Relaxed point defects in Ni3Pd (I4/mmm)

Each is one defect in a periodic cell, named by the atoms that it adds and removes. Nearby atoms may have rearranged, and its site needn't be the most stable one. Unless it was free, the lattice is the bulk crystal's, which may come from another functional.

One Ni vacancy (Ni47Pd16, net moment 44.5 μB), relaxed in r2SCAN:
63
Lattice="0 -7.2205 -7.2053 -7.2205 0 -7.2053 0 7.2205 -7.2053" pbc="T T T"
Ni -5.424 -1.784 -18.013
Ni -5.43 -3.616 -16.194
Ni -5.421 0.015 -16.229
Ni -5.421 3.596 -16.229
Ni -3.631 -3.619 -14.41
Pd -5.414 -1.79 -14.42
Ni -3.589 0.009 -14.41
Pd -5.406 1.805 -14.422
Pd -5.414 5.4 -14.42
Pd -5.486 -5.415 -14.332
Pd -1.734 1.805 -14.332
Ni -5.389 -3.584 -12.609
Ni -3.61 -1.805 -12.609
Ni 0 -1.804 -12.609
Ni -5.422 0.007 -12.609
Ni -1.832 -0.027 -12.609
Ni -3.609 1.805 -12.61
Ni -5.422 3.603 -12.609
Pd 0 0.071 -10.886
Ni -5.385 -5.415 -10.81
Pd -3.595 -3.609 -10.799
Pd 0 -3.601 -10.797
Ni -5.424 -1.826 -10.808
Ni -1.796 -1.784 -10.808
Pd -3.626 -0.002 -10.799
Ni -5.425 1.805 -10.799
Ni -1.836 1.805 -10.81
Pd -3.626 3.612 -10.799
Ni -1.796 5.395 -10.808
Ni -1.791 -7.215 -8.989
Ni -3.561 -5.415 -8.981
Ni 0 -5.415 -8.987
Ni -1.791 -3.616 -8.989
Ni -3.61 -1.805 -9.007
Ni 0 -1.756 -9.032
Ni -5.43 0.006 -8.989
Ni -1.799 0.015 -9.024
Ni -3.659 1.805 -8.981
Ni 0 1.805 -9.026
Ni -1.799 3.596 -9.024
Ni -3.61 5.415 -9.007
Ni 0 5.366 -9.032
Ni -3.589 -3.619 -7.205
Ni 0 -3.58 -7.203
Pd -1.807 -1.79 -7.214
Ni -3.631 0.009 -7.205
Ni 0 0.009 -7.214
Pd -1.814 1.805 -7.217
Ni 0 3.601 -7.214
Pd -1.807 5.4 -7.214
Ni 0 7.19 -7.203
Ni -1.832 -3.584 -5.404
Ni -3.61 -1.805 -5.404
Ni 0 -1.806 -5.403
Ni -5.389 -0.027 -5.404
Ni -1.798 0.007 -5.404
Ni -3.612 1.805 -5.404
Ni 0 1.805 -5.404
Ni -1.798 3.603 -5.404
Pd 0 -3.681 -3.681
Pd -3.595 -0.002 -3.593
Pd 0 -0.009 -3.591
Ni -1.796 1.805 -3.593

One Pd vacancy (Ni48Pd15, net moment 44.7 μB), relaxed in r2SCAN:
63
Lattice="0 -7.2205 -7.2053 -7.2205 0 -7.2053 0 7.2205 -7.2053" pbc="T T T"
Ni -5.483 0 -19.75
Ni -5.453 -1.768 -18.013
Pd -3.641 0 -18.013
Ni -5.453 1.768 -18.013
Ni -5.483 0 -16.276
Ni -1.809 0 -16.207
Pd -5.423 -5.423 -14.388
Pd -5.423 -1.797 -14.433
Pd -1.797 -1.797 -14.388
Ni -3.61 0 -14.411
Pd -5.423 1.797 -14.433
Pd -1.797 1.797 -14.388
Pd -5.423 5.423 -14.388
Ni 0 0 -14.343
Ni -5.418 -3.607 -12.609
Ni -3.613 -1.803 -12.609
Ni -5.411 0 -12.614
Ni -3.613 1.803 -12.609
Ni -5.418 3.607 -12.609
Ni 0 -1.738 -12.545
Ni -1.738 0 -12.545
Ni 0 1.738 -12.545
Ni -1.807 -5.413 -10.808
Pd -3.61 -3.61 -10.808
Pd 0 -3.579 -10.808
Ni -5.413 -1.807 -10.808
Ni -1.768 -1.768 -10.808
Pd -3.579 0 -10.808
Ni -5.413 1.807 -10.808
Ni -1.768 1.768 -10.808
Pd -3.61 3.61 -10.808
Pd 0 3.579 -10.808
Ni -1.807 5.413 -10.808
Ni 0 -1.738 -9.071
Ni -1.738 0 -9.071
Ni 0 1.738 -9.071
Ni -3.607 -5.418 -9.007
Ni 0 -5.411 -9.001
Ni -5.418 -3.607 -9.007
Ni -1.803 -3.613 -9.007
Ni -3.613 -1.803 -9.007
Ni -5.411 0 -9.001
Ni -3.613 1.803 -9.007
Ni -5.418 3.607 -9.007
Ni -1.803 3.613 -9.007
Ni -3.607 5.418 -9.007
Ni 0 5.411 -9.001
Ni 0 0 -7.273
Ni -3.61 -3.61 -7.205
Ni 0 -3.61 -7.205
Pd -1.797 -1.797 -7.227
Ni -3.61 0 -7.205
Pd -1.797 1.797 -7.227
Ni -3.61 3.61 -7.205
Ni 0 3.61 -7.205
Ni -1.803 -3.607 -5.404
Ni -3.607 -1.803 -5.404
Ni 0 -1.809 -5.409
Ni -1.809 0 -5.409
Ni -3.607 1.803 -5.404
Ni 0 1.809 -5.409
Ni -1.803 3.607 -5.404
Pd 0 0 -3.603
